Relaxed structures: VPt7Ge2

In VPt7Ge2, one V atom in 5 was replaced by Ti, Hf or W. All runs used one cell of 50 atoms, in which the atoms and the lattice relaxed.

VPt7Ge2 (I4/mmm), spin-polarized, relaxed in r2SCAN:
{"group": "I4/mmm", "cell": {"a": 3.949, "c": 20.385}, "sites": [["Ge", "4e", 0, 0, 0.3273], ["Pt", "2b", 0, 0, 0.5], ["Pt", "4d", 0, 0.5, 0.25], ["Pt", "8g", 0, 0.5, 0.0951], ["V", "2a", 0, 0, 0]]}

Ti substituting for V in VPt7Ge2 (I4/mmm), 1 in 5, spin-polarized, relaxed in r2SCAN:
{"group": "I4/m", "cell": {"a": 8.844, "c": 20.349}, "sites": [["Ge", "4e", 0, 0, 0.3274], ["Ge", "16i", 0.1006, 0.6984, 0.1727], ["Pt", "2b", 0, 0, 0.5], ["Pt", "4d", 0, 0.5, 0.25], ["Pt", "8g", 0, 0.5, 0.0941], ["Pt", "8h", 0.0989, 0.7031, 0], ["Pt", "16i", 0.0989, 0.2004, 0.4052], ["Pt", "16i", 0.0999, 0.1998, 0.2496], ["Pt", "16i", 0.1005, 0.2006, 0.096], ["Ti", "2a", 0, 0, 0], ["V", "8h", 0.1029, 0.7003, 0.5]]}

Ti substituting for V in VPt7Ge2 (I4/mmm), 1 in 5, spin-polarized, relaxed in PBEsol:
{"group": "I4/m", "cell": {"a": 8.751, "c": 20.502}, "sites": [["Ge", "4e", 0, 0, 0.3274], ["Ge", "16i", 0.1008, 0.698, 0.1723], ["Pt", "2b", 0, 0, 0.5], ["Pt", "4d", 0, 0.5, 0.25], ["Pt", "8g", 0, 0.5, 0.0918], ["Pt", "8h", 0.1009, 0.7019, 0], ["Pt", "16i", 0.0985, 0.2003, 0.4071], ["Pt", "16i", 0.0999, 0.1998, 0.2493], ["Pt", "16i", 0.1007, 0.2015, 0.094], ["Ti", "2a", 0, 0, 0], ["V", "8h", 0.103, 0.7011, 0.5]]}

Hf substituting for V in VPt7Ge2 (I4/mmm), 1 in 5, spin-polarized, relaxed in r2SCAN:
{"group": "I4/m", "cell": {"a": 8.873, "c": 20.319}, "sites": [["Ge", "4e", 0, 0, 0.327], ["Ge", "16i", 0.1013, 0.6975, 0.173], ["Hf", "2a", 0, 0, 0], ["Pt", "2b", 0, 0, 0.5], ["Pt", "4d", 0, 0.5, 0.25], ["Pt", "8g", 0, 0.5, 0.0947], ["Pt", "8h", 0.0998, 0.6999, 0], ["Pt", "16i", 0.0976, 0.2002, 0.4048], ["Pt", "16i", 0.0997, 0.1997, 0.2494], ["Pt", "16i", 0.1021, 0.2033, 0.0974], ["V", "8h", 0.104, 0.701, 0.5]]}

Hf substituting for V in VPt7Ge2 (I4/mmm), 1 in 5, spin-polarized, relaxed in PBEsol:
{"group": "I4/m", "cell": {"a": 8.786, "c": 20.434}, "sites": [["Ge", "4e", 0, 0, 0.327], ["Ge", "16i", 0.1016, 0.6967, 0.1726], ["Hf", "2a", 0, 0, 0], ["Pt", "2b", 0, 0, 0.5], ["Pt", "4d", 0, 0.5, 0.25], ["Pt", "8g", 0, 0.5, 0.0922], ["Pt", "8h", 0.1019, 0.6994, 0], ["Pt", "16i", 0.097, 0.2003, 0.4067], ["Pt", "16i", 0.0997, 0.1997, 0.2489], ["Pt", "16i", 0.1025, 0.2043, 0.0957], ["V", "8h", 0.1041, 0.7018, 0.5]]}

W substituting for V in VPt7Ge2 (I4/mmm), 1 in 5, spin-polarized, relaxed in r2SCAN:
{"group": "I4/m", "cell": {"a": 8.834, "c": 20.429}, "sites": [["Ge", "4e", 0, 0, 0.3272], ["Ge", "16i", 0.101, 0.6974, 0.1728], ["Pt", "2b", 0, 0, 0.5], ["Pt", "4d", 0, 0.5, 0.25], ["Pt", "8g", 0, 0.5, 0.0936], ["Pt", "8h", 0.0983, 0.7054, 0], ["Pt", "16i", 0.0993, 0.2004, 0.4054], ["Pt", "16i", 0.0997, 0.1994, 0.0959], ["Pt", "16i", 0.0999, 0.1997, 0.2492], ["V", "8h", 0.1005, 0.7012, 0.5], ["W", "2a", 0, 0, 0]]}

W substituting for V in VPt7Ge2 (I4/mmm), 1 in 5, spin-polarized, relaxed in PBEsol:
{"group": "I4/m", "cell": {"a": 8.73, "c": 20.651}, "sites": [["Ge", "4e", 0, 0, 0.3273], ["Ge", "16i", 0.1015, 0.6968, 0.1722], ["Pt", "2b", 0, 0, 0.5], ["Pt", "4d", 0, 0.5, 0.25], ["Pt", "8g", 0, 0.5, 0.0912], ["Pt", "8h", 0.0998, 0.7037, 0], ["Pt", "16i", 0.0987, 0.2003, 0.4077], ["Pt", "16i", 0.0998, 0.1997, 0.2488], ["Pt", "16i", 0.1002, 0.2006, 0.0937], ["V", "8h", 0.101, 0.7018, 0.5], ["W", "2a", 0, 0, 0]]}
